Relaxed structures from a DFT study of interstitial H in amorphous In-Ga oxide (In:Ga = 1:5)

They can include metastable forms and reference structures, such as a clean host or a free molecule. Learned potentials proposed many of the starting structures, and made any amorphous part.

A periodic cell (Ga60HIn12O108, charge -1), relaxed in r2SCAN:
181
Lattice="12.9709 0 0 0 12.9709 0 0 0 12.9709" pbc="T T T"
O 8.4 0.316 0.032
O 5.852 1.792 0.056
O 5.804 10.999 0.089
O 7.542 8.272 0.165
O 9.204 10.716 0.229
Ga 6.541 12.863 0.171
Ga 3.999 1.28 0.338
Ga 0.299 3.029 0.333
O 6.27 5.274 0.332
O 12.874 6.257 0.341
O 2.488 7.561 0.379
Ga 11.895 7.814 0.356
O 12.869 9.385 0.392
Ga 9.099 2.007 0.501
Ga 4.722 6.293 0.531
O 0.117 11.858 0.586
O 10.235 5.476 0.659
Ga 1.253 0.295 0.831
O 1.709 4.213 0.782
O 3.009 12.818 0.796
O 8.012 3.355 1.087
In 5.941 3.438 1.476
O 12.001 3.668 1.538
Ga 4.995 11.036 1.739
O 0.49 1.64 1.835
O 3.882 2.346 1.889
Ga 11.916 5.505 1.877
O 5.604 12.797 1.877
Ga 0.04 10.508 1.971
Ga 9.595 10.712 2.002
O 9.986 1.754 2.116
O 4.351 4.971 2.137
O 5.015 7.461 2.056
O 11.328 7.49 2.127
Ga 2.823 3.832 2.216
In 8.938 4.86 2.162
In 7.027 8.321 2.233
In 2.771 8.264 2.322
O 3.477 10.24 2.467
Ga 11.819 2.119 2.596
O 11.296 10.744 2.698
O 8.305 6.746 2.759
O 6.28 10.208 2.827
O 0.909 9.073 2.889
O 8.952 9.238 2.87
O 8.731 12.053 3.006
O 0.385 6.045 3.069
O 0.985 11.759 3.101
O 6.246 2.459 3.286
In 4.886 0.945 3.51
O 10.649 5.281 3.457
Ga 9.859 7.643 3.509
O 11.474 0.456 3.557
Ga 9.64 0.602 3.596
Ga 4.781 6.323 3.607
Ga 12.772 7.756 3.619
O 3.025 6.864 3.812
Ga 2.54 11.094 3.844
Ga 7.277 11.281 3.929
O 2.156 3.956 3.965
O 7.831 4.516 3.975
O 12.126 2.886 4.287
Ga 0.079 12.9 4.256
O 3.579 12.498 4.361
Ga 1.593 5.771 4.547
O 6.255 7.461 4.493
O 11.303 8.429 4.496
O 1.313 1.215 4.567
Ga 7.303 2.942 4.673
O 6.368 12.697 4.718
O 8.751 1.709 4.775
Ga 7.574 6.144 4.83
In 10.893 10.426 4.769
Ga 11.333 4.408 4.892
O 5.049 5.154 5.025
O 3.933 2.068 5.069
Ga 0.861 2.938 5.097
O 9.136 7.103 5.242
O 0.748 7.302 5.242
O 7.813 10.269 5.368
Ga 3.846 3.823 5.494
O 2.132 10.319 5.484
O 12.343 11.759 5.567
Ga 2.837 0.679 5.707
O 0.053 4.774 5.681
O 9.648 12.361 5.732
O 2.6 5.191 6.165
Ga 8.142 0.853 6.337
O 6.756 2.241 6.322
In 6.628 8.817 6.284
O 5.155 10.376 6.409
Ga 5.705 12.154 6.368
O 10.352 4.213 6.49
O 7.732 5.459 6.577
Ga 1.356 8.25 6.641
O 10.226 9.85 6.642
O 1.602 12.766 6.745
O 1.617 2.593 6.818
Ga 9.543 6.034 6.811
O 3.2 8.179 6.755
Ga 3.446 10.009 6.818
Ga 0.78 11.107 6.899
O 4.244 0.053 7.028
O 11.677 1.44 7.027
In 4.21 6.334 6.957
O 11.319 6.742 6.965
O 12.906 9.395 6.952
Ga 8.703 10.973 6.973
Ga 11.089 12.623 6.954
O 4.434 3.8 7.346
Ga 12.831 5.754 7.272
O 7.316 12.433 7.275
Ga 11.285 8.538 7.371
Ga 10.478 2.714 7.604
O 5.87 7.38 7.552
O 9.036 1.516 7.839
Ga 5.914 2.852 7.879
In 0.588 1.066 8.037
O 7.674 9.782 7.992
O 0.917 7.088 8.061
O 2.174 10.38 8.102
O 12.5 11.983 8.124
In 2.361 4.04 8.166
O 9.876 11.912 8.336
O 0.173 4.53 8.602
In 7.169 6.089 8.557
O 9.167 6.642 8.554
Ga 3.95 0.25 8.85
O 7.156 3.945 8.755
O 3.363 5.816 8.847
O 5.238 1.594 9.123
O 11.022 8.699 9.212
O 2.325 0.94 9.283
Ga 8.894 0.299 9.39
O 10.326 3.151 9.413
Ga 2.081 6.924 9.51
In 11.505 10.751 9.466
Ga 7.549 10.221 9.743
O 3.928 11.608 9.738
Ga 8.489 3.221 9.818
O 12.89 1.723 9.874
Ga 2.391 10.427 9.992
O 2.256 3.618 10.209
Ga 10.024 7.283 10.195
O 2.665 8.486 10.23
O 7.741 1.617 10.293
Ga 12.797 4.961 10.383
O 8.247 11.791 10.44
O 6.527 6.535 10.527
O 5.934 9.759 10.549
O 0.596 10.676 10.497
O 11.126 5.702 10.644
O 10.271 0.539 10.684
Ga 1.683 1.877 10.746
O 8.379 8.902 10.718
Ga 11.333 2.129 10.783
Ga 5.936 1.731 10.899
O 1.157 6.147 10.928
O 5.566 3.664 11
O 8.448 4.386 11.245
H 8.979 6.676 11.216
Ga 3.742 3.883 11.284
Ga 4.912 11.155 11.341
O 11.064 11.108 11.441
O 5.652 12.911 11.441
Ga 6.561 8.191 11.479
O 12.512 3.652 11.642
Ga 6.757 5.019 11.553
O 3.474 2.075 11.747
O 3.244 10.36 11.849
Ga 9.502 12.133 11.849
Ga 10.208 4.71 11.983
Ga 3.328 8.538 11.963
O 10.681 8.237 12.069
Ga 12.754 10.755 12.123
O 10.249 2.759 12.238
O 3.523 5.391 12.306
O 4.944 7.801 12.345
O 0.896 1.473 12.359
Ga 9.086 9.001 12.435
Ga 1.665 5.91 12.76

A periodic cell (Ga60HIn12O108, charge -1), relaxed in HSE06:
181
Lattice="12.9709 0 0 0 12.9709 0 0 0 12.9709" pbc="T T T"
O 8.39 0.329 0.029
O 5.839 1.798 0.057
O 5.795 11.025 0.09
O 7.537 8.286 0.157
O 9.228 10.72 0.237
Ga 6.529 12.881 0.172
Ga 3.989 1.294 0.343
Ga 0.306 3.028 0.33
O 6.255 5.241 0.31
O 12.874 6.26 0.348
O 2.497 7.563 0.382
Ga 11.88 7.803 0.361
O 12.828 9.385 0.402
Ga 9.109 2.017 0.495
Ga 4.728 6.277 0.534
O 0.136 11.84 0.594
O 10.223 5.463 0.665
Ga 1.246 0.296 0.811
O 1.708 4.216 0.792
O 3.001 12.832 0.787
O 8.022 3.344 1.13
In 5.947 3.426 1.478
O 12.007 3.658 1.529
Ga 5.005 11.041 1.745
O 0.488 1.627 1.828
O 3.882 2.351 1.894
Ga 11.912 5.489 1.875
O 5.595 12.804 1.882
Ga 0.033 10.502 1.979
Ga 9.599 10.709 2.015
O 10.012 1.718 2.088
O 4.364 4.967 2.137
O 5.035 7.448 2.052
O 11.318 7.469 2.128
Ga 2.833 3.839 2.217
In 8.937 4.865 2.176
In 7.032 8.316 2.219
In 2.776 8.271 2.316
O 3.491 10.236 2.483
Ga 11.831 2.117 2.596
O 11.294 10.748 2.72
O 8.298 6.743 2.759
O 8.949 9.223 2.84
O 6.295 10.203 2.811
O 0.909 9.057 2.866
O 8.733 12.042 3.018
O 0.372 6.032 3.075
O 0.973 11.736 3.126
O 6.226 2.467 3.296
O 10.651 5.238 3.443
In 4.882 0.947 3.515
Ga 9.858 7.652 3.498
O 11.475 0.47 3.581
Ga 9.643 0.598 3.575
Ga 4.786 6.327 3.607
Ga 12.776 7.743 3.607
O 3.026 6.861 3.782
Ga 2.543 11.097 3.848
Ga 7.274 11.271 3.933
O 2.16 3.96 3.964
O 7.826 4.513 3.985
O 12.149 2.89 4.284
Ga 0.081 12.904 4.26
O 3.568 12.51 4.351
Ga 1.597 5.772 4.541
O 6.263 7.456 4.508
O 11.312 8.433 4.469
O 1.312 1.212 4.587
Ga 7.305 2.932 4.667
O 6.343 12.674 4.708
O 8.737 1.685 4.756
Ga 7.588 6.148 4.83
In 10.959 10.416 4.793
Ga 11.345 4.403 4.891
O 5.032 5.168 5.031
O 3.926 2.071 5.076
Ga 0.876 2.942 5.098
O 9.17 7.073 5.219
O 0.761 7.309 5.225
O 7.795 10.258 5.372
Ga 3.848 3.827 5.5
O 2.138 10.332 5.491
O 12.351 11.776 5.583
Ga 2.84 0.671 5.707
O 0.052 4.786 5.682
O 9.647 12.359 5.761
O 2.601 5.192 6.161
Ga 8.16 0.85 6.34
O 6.775 2.244 6.325
In 6.607 8.825 6.295
O 5.149 10.376 6.428
Ga 5.707 12.151 6.368
O 10.369 4.215 6.492
O 7.755 5.481 6.582
Ga 1.354 8.255 6.627
O 10.229 9.843 6.633
O 3.196 8.182 6.738
O 1.6 2.612 6.829
Ga 9.559 6.041 6.811
Ga 3.44 10.009 6.823
O 1.61 12.773 6.763
O 12.908 9.403 6.932
Ga 0.788 11.115 6.915
O 4.244 0.043 7.03
O 11.679 1.436 7.045
In 4.197 6.343 6.955
O 11.325 6.757 6.981
Ga 8.709 10.972 6.962
Ga 11.089 12.625 6.972
O 4.429 3.799 7.346
Ga 12.834 5.763 7.269
O 7.32 12.433 7.257
Ga 11.295 8.551 7.389
O 5.871 7.363 7.537
Ga 10.485 2.716 7.605
O 9.05 1.512 7.839
Ga 5.911 2.853 7.873
In 0.592 1.073 8.037
O 7.674 9.793 7.991
O 0.914 7.104 8.05
O 2.176 10.374 8.11
O 12.502 11.976 8.133
In 2.359 4.051 8.16
O 9.885 11.907 8.348
In 7.181 6.095 8.546
O 0.18 4.561 8.611
O 9.172 6.652 8.557
O 7.15 3.952 8.747
Ga 3.937 0.248 8.847
O 3.342 5.829 8.827
O 5.231 1.589 9.11
O 11.03 8.72 9.221
O 2.317 0.936 9.292
Ga 8.91 0.299 9.395
O 10.316 3.154 9.408
Ga 2.063 6.926 9.507
In 11.513 10.764 9.481
Ga 7.561 10.222 9.743
O 3.919 11.612 9.746
Ga 8.482 3.222 9.807
O 12.881 1.723 9.863
Ga 2.39 10.42 10.003
O 2.269 3.61 10.187
Ga 10.021 7.29 10.2
O 2.657 8.477 10.235
O 7.735 1.618 10.27
Ga 12.789 4.965 10.393
O 8.257 11.791 10.441
O 6.535 6.534 10.511
O 0.598 10.667 10.515
O 5.951 9.767 10.559
O 10.262 0.557 10.701
Ga 1.665 1.886 10.741
O 11.119 5.701 10.656
O 8.383 8.899 10.716
Ga 11.333 2.147 10.783
Ga 5.936 1.726 10.877
O 1.156 6.143 10.932
O 5.547 3.651 10.982
O 8.42 4.38 11.236
H 8.977 6.666 11.228
Ga 3.729 3.877 11.287
Ga 4.915 11.159 11.339
O 11.07 11.133 11.442
O 5.646 12.922 11.441
Ga 6.728 5.011 11.527
Ga 6.564 8.186 11.473
O 12.541 3.635 11.627
O 3.442 2.092 11.769
O 3.262 10.34 11.842
Ga 9.498 12.142 11.855
Ga 10.158 4.738 11.978
Ga 3.339 8.523 11.956
O 10.665 8.23 12.077
Ga 12.747 10.75 12.133
O 10.239 2.789 12.226
O 3.516 5.383 12.314
O 4.948 7.776 12.333
O 0.878 1.468 12.351
Ga 9.081 9.013 12.435
Ga 1.663 5.913 12.766

A periodic cell (Ga60HIn12O108, charge -1), relaxed in r2SCAN:
181
Lattice="12.9709 0 0 0 12.9709 0 0 0 12.9709" pbc="T T T"
O 5.768 1.773 0.041
O 7.475 7.903 0.023
O 8.259 0.372 0.081
O 5.829 10.936 0.073
Ga 6.485 12.845 0.164
Ga 0.226 3.054 0.349
O 6.212 5.233 0.341
O 12.854 6.218 0.338
O 12.89 9.311 0.309
Ga 3.941 1.27 0.358
O 2.45 7.536 0.399
Ga 11.878 7.779 0.352
Ga 4.676 6.261 0.54
O 0.147 11.796 0.481
Ga 9.031 1.986 0.581
Ga 1.155 0.317 0.746
O 10.232 5.473 0.669
O 2.9 12.839 0.733
O 1.673 4.186 0.778
O 9.008 9.859 0.963
O 7.969 3.408 1.055
Ga 9.938 11.446 1.363
In 5.898 3.409 1.477
O 11.958 3.706 1.576
Ga 5.051 10.962 1.736
O 0.395 1.637 1.784
O 5.514 12.758 1.837
O 3.869 2.339 1.912
Ga 11.91 5.541 1.912
Ga 0.065 10.479 1.896
In 8.885 4.911 2.148
O 4.304 4.974 2.136
O 5.058 7.442 2.053
In 7.086 8.323 2.081
O 9.897 1.84 2.223
Ga 2.792 3.816 2.222
O 11.36 7.511 2.156
In 2.789 8.236 2.34
H 9.321 9.422 2.479
O 3.523 10.201 2.46
O 11.31 10.747 2.505
Ga 11.751 2.136 2.607
O 8.402 6.859 2.681
O 6.389 10.154 2.78
O 0.926 9.068 2.859
O 0.999 11.754 3.026
O 8.879 12.047 2.971
O 0.4 6.047 3.078
O 6.274 2.443 3.28
O 9.132 9.256 3.439
O 11.463 0.462 3.518
In 4.929 0.915 3.513
O 10.609 5.385 3.544
Ga 4.814 6.321 3.618
Ga 12.809 7.764 3.641
Ga 9.627 0.621 3.722
Ga 9.917 7.47 3.707
O 3.056 6.849 3.832
Ga 2.548 11.1 3.783
Ga 7.419 11.245 3.857
O 2.122 3.94 3.962
O 7.768 4.586 3.962
Ga 0.067 12.869 4.191
O 12.093 2.908 4.293
O 3.584 12.494 4.326
O 1.291 1.201 4.534
In 10.71 10.396 4.488
Ga 1.611 5.747 4.55
O 6.244 7.428 4.567
O 11.374 8.362 4.63
O 6.406 12.645 4.63
Ga 7.298 2.977 4.679
O 8.775 1.827 4.84
Ga 11.322 4.423 4.934
O 3.932 2.058 5.049
O 5.087 5.121 5.027
Ga 7.477 6.093 4.997
Ga 0.842 2.915 5.09
O 0.802 7.286 5.256
O 9.068 7.042 5.377
O 2.156 10.324 5.427
O 7.737 10.343 5.432
Ga 3.885 3.797 5.526
O 12.281 11.71 5.459
Ga 2.839 0.661 5.667
O 0.057 4.779 5.688
O 9.591 12.512 5.688
O 2.634 5.169 6.161
O 6.736 2.242 6.324
In 6.645 8.825 6.326
Ga 5.753 12.14 6.303
Ga 8.174 0.907 6.39
O 5.178 10.371 6.42
O 10.244 9.982 6.486
O 10.374 4.199 6.552
Ga 1.405 8.253 6.649
O 7.738 5.32 6.67
O 3.245 8.199 6.746
O 1.599 12.757 6.694
O 1.599 2.588 6.817
Ga 3.459 10.044 6.779
Ga 0.77 11.1 6.789
Ga 11.102 12.589 6.842
Ga 9.54 5.966 6.919
O 12.954 9.392 6.905
O 4.266 0.027 6.986
O 11.681 1.419 7.013
In 4.214 6.348 6.961
O 11.287 6.736 6.976
Ga 8.691 11.01 6.972
Ga 11.288 8.589 7.069
Ga 12.827 5.786 7.254
O 7.316 12.459 7.273
O 4.442 3.776 7.374
O 5.912 7.336 7.561
Ga 10.506 2.679 7.65
O 9.03 1.538 7.925
Ga 5.917 2.813 7.903
In 0.597 1.03 8.026
O 0.941 7.086 8.048
O 7.773 9.759 8.034
O 2.176 10.387 8.048
O 12.509 11.981 8.037
In 2.337 4.051 8.147
O 9.885 11.923 8.288
O 0.128 4.573 8.605
In 7.138 6.001 8.598
O 9.133 6.6 8.658
Ga 3.978 0.189 8.818
O 7.151 3.872 8.831
O 3.364 5.818 8.844
O 11.063 8.742 8.98
O 5.254 1.542 9.136
O 2.329 0.826 9.308
In 11.536 10.753 9.375
Ga 8.947 0.234 9.456
O 10.362 3.146 9.46
Ga 2.069 6.903 9.515
O 4.029 11.51 9.658
O 12.92 1.823 9.826
Ga 7.787 10.1 9.818
Ga 8.527 3.195 9.873
Ga 2.426 10.424 9.93
Ga 10.152 7.466 10.047
O 2.278 3.596 10.167
O 2.626 8.475 10.227
Ga 12.676 5.053 10.343
O 7.802 1.573 10.365
O 0.638 10.703 10.423
O 6.522 6.434 10.546
O 10.988 5.799 10.607
O 6.127 9.692 10.586
O 8.434 11.684 10.555
O 10.416 0.474 10.663
Ga 1.696 1.863 10.723
O 8.601 8.628 10.664
Ga 11.37 2.114 10.804
Ga 5.972 1.678 10.904
O 1.107 6.14 10.92
O 5.571 3.608 11.024
O 8.524 4.484 11.227
Ga 3.741 3.853 11.278
Ga 4.984 11.084 11.296
O 11.053 10.846 11.374
O 5.65 12.86 11.417
Ga 6.438 8.061 11.454
Ga 6.782 4.933 11.605
O 12.314 3.786 11.664
O 3.374 2.083 11.787
O 3.286 10.351 11.797
Ga 10.329 4.61 12.035
O 10.626 7.973 12.012
Ga 3.238 8.538 11.978
Ga 12.78 10.676 12.037
Ga 9.781 12.204 11.976
O 0.741 1.53 12.292
O 10.206 2.662 12.273
O 3.484 5.362 12.295
O 4.842 7.763 12.328
Ga 9.061 8.746 12.519
Ga 1.639 5.88 12.753

A periodic cell (Ga60HIn12O108, charge -1), relaxed in HSE06:
181
Lattice="12.9709 0 0 0 12.9709 0 0 0 12.9709" pbc="T T T"
O 5.753 1.785 0.046
O 7.466 7.905 0.009
O 8.242 0.397 0.083
O 5.821 10.96 0.078
Ga 6.474 12.867 0.172
O 6.203 5.202 0.318
O 12.858 6.223 0.338
O 12.867 9.319 0.311
Ga 3.929 1.288 0.359
Ga 0.225 3.058 0.35
O 2.458 7.538 0.4
Ga 11.877 7.777 0.352
Ga 4.684 6.243 0.542
O 0.157 11.793 0.483
Ga 9.033 1.996 0.585
Ga 1.148 0.325 0.726
O 10.227 5.459 0.672
O 2.89 12.857 0.721
O 1.67 4.189 0.784
O 9.009 9.819 0.987
O 7.98 3.406 1.114
Ga 9.913 11.423 1.369
In 5.903 3.4 1.48
O 11.961 3.703 1.577
Ga 5.064 10.967 1.746
O 0.384 1.63 1.772
O 5.506 12.764 1.846
O 3.865 2.345 1.913
Ga 11.91 5.537 1.907
Ga 0.056 10.483 1.897
O 5.084 7.426 2.048
O 4.316 4.971 2.131
O 11.362 7.499 2.147
In 7.09 8.32 2.056
O 9.925 1.802 2.201
Ga 2.8 3.825 2.22
In 8.887 4.931 2.161
In 2.791 8.242 2.331
H 9.324 9.423 2.504
O 3.54 10.195 2.475
O 11.308 10.767 2.514
Ga 11.76 2.136 2.614
O 8.405 6.877 2.675
O 0.929 9.061 2.833
O 6.409 10.145 2.764
O 0.99 11.738 3.046
O 8.863 12.046 2.968
O 0.395 6.038 3.077
O 6.246 2.456 3.294
In 4.926 0.916 3.52
O 10.611 5.378 3.537
O 9.158 9.264 3.464
O 11.466 0.483 3.559
Ga 4.822 6.324 3.618
Ga 12.82 7.756 3.621
Ga 9.629 0.61 3.702
Ga 9.923 7.473 3.707
O 3.062 6.847 3.799
Ga 2.549 11.1 3.784
Ga 7.422 11.23 3.865
O 2.123 3.945 3.957
O 7.775 4.587 3.974
Ga 0.067 12.863 4.203
O 12.113 2.927 4.29
O 3.572 12.503 4.314
O 1.284 1.198 4.548
Ga 1.618 5.75 4.542
In 10.749 10.369 4.499
O 6.245 7.418 4.595
O 11.393 8.35 4.608
O 6.383 12.618 4.624
Ga 7.303 2.971 4.671
O 8.756 1.798 4.819
Ga 11.336 4.435 4.931
O 5.082 5.123 5.022
Ga 7.483 6.091 5.01
O 3.921 2.058 5.057
Ga 0.855 2.92 5.085
O 0.828 7.3 5.227
O 9.088 7.015 5.365
O 2.161 10.336 5.432
O 7.721 10.331 5.441
Ga 3.895 3.798 5.53
O 12.279 11.706 5.469
Ga 2.837 0.652 5.663
O 0.059 4.802 5.689
O 9.586 12.499 5.706
O 2.644 5.171 6.153
O 6.752 2.252 6.326
In 6.627 8.829 6.341
Ga 5.753 12.129 6.304
Ga 8.179 0.899 6.388
O 5.172 10.366 6.438
O 10.244 9.962 6.482
O 10.392 4.205 6.552
Ga 1.402 8.249 6.634
O 7.758 5.331 6.683
O 3.24 8.199 6.738
O 1.594 12.765 6.701
O 1.574 2.609 6.825
Ga 3.453 10.041 6.78
Ga 0.776 11.103 6.803
Ga 11.1 12.585 6.847
Ga 9.554 5.973 6.919
O 12.963 9.394 6.901
O 4.262 0.01 6.983
O 11.677 1.411 7.026
In 4.204 6.355 6.962
O 11.293 6.753 6.991
Ga 8.696 11.006 6.964
Ga 11.299 8.6 7.108
Ga 12.822 5.786 7.26
O 7.315 12.456 7.26
O 4.44 3.774 7.373
Ga 10.505 2.678 7.645
O 5.913 7.317 7.551
O 9.038 1.53 7.916
Ga 5.919 2.817 7.899
In 0.594 1.039 8.024
O 0.938 7.09 8.035
O 7.771 9.767 8.036
O 12.51 11.977 8.041
In 2.338 4.056 8.139
O 2.184 10.392 8.054
O 9.892 11.916 8.292
O 0.131 4.594 8.618
In 7.154 6.007 8.592
O 9.14 6.614 8.658
Ga 3.966 0.189 8.812
O 7.148 3.88 8.829
O 3.343 5.825 8.826
O 11.077 8.759 9.003
O 5.25 1.538 9.121
O 2.322 0.834 9.302
In 11.545 10.768 9.385
Ga 8.956 0.233 9.453
O 10.351 3.141 9.452
Ga 2.052 6.903 9.51
O 4.019 11.523 9.673
O 12.913 1.818 9.823
Ga 7.789 10.103 9.819
Ga 8.521 3.193 9.868
Ga 2.43 10.419 9.937
O 2.291 3.59 10.147
Ga 10.153 7.475 10.053
O 2.618 8.466 10.229
O 7.794 1.572 10.34
Ga 12.667 5.058 10.354
O 0.647 10.701 10.435
O 6.534 6.434 10.533
O 8.438 11.687 10.549
O 10.979 5.8 10.615
O 6.135 9.697 10.597
O 10.403 0.486 10.675
Ga 1.689 1.87 10.714
O 8.611 8.64 10.667
Ga 11.363 2.122 10.8
Ga 5.97 1.673 10.883
O 1.106 6.134 10.921
O 5.558 3.597 11.008
O 8.508 4.469 11.228
Ga 3.733 3.85 11.276
Ga 4.985 11.092 11.302
Ga 6.43 8.056 11.445
O 11.068 10.871 11.367
O 5.643 12.873 11.425
Ga 6.766 4.924 11.58
O 12.308 3.783 11.661
O 3.355 2.095 11.794
O 3.302 10.331 11.79
Ga 10.314 4.609 12.035
O 10.621 7.971 12.017
Ga 3.245 8.523 11.969
Ga 12.782 10.679 12.041
Ga 9.77 12.203 11.976
O 0.735 1.542 12.285
O 10.195 2.673 12.267
O 3.479 5.352 12.3
O 4.841 7.737 12.316
Ga 9.057 8.736 12.521
Ga 1.64 5.882 12.757
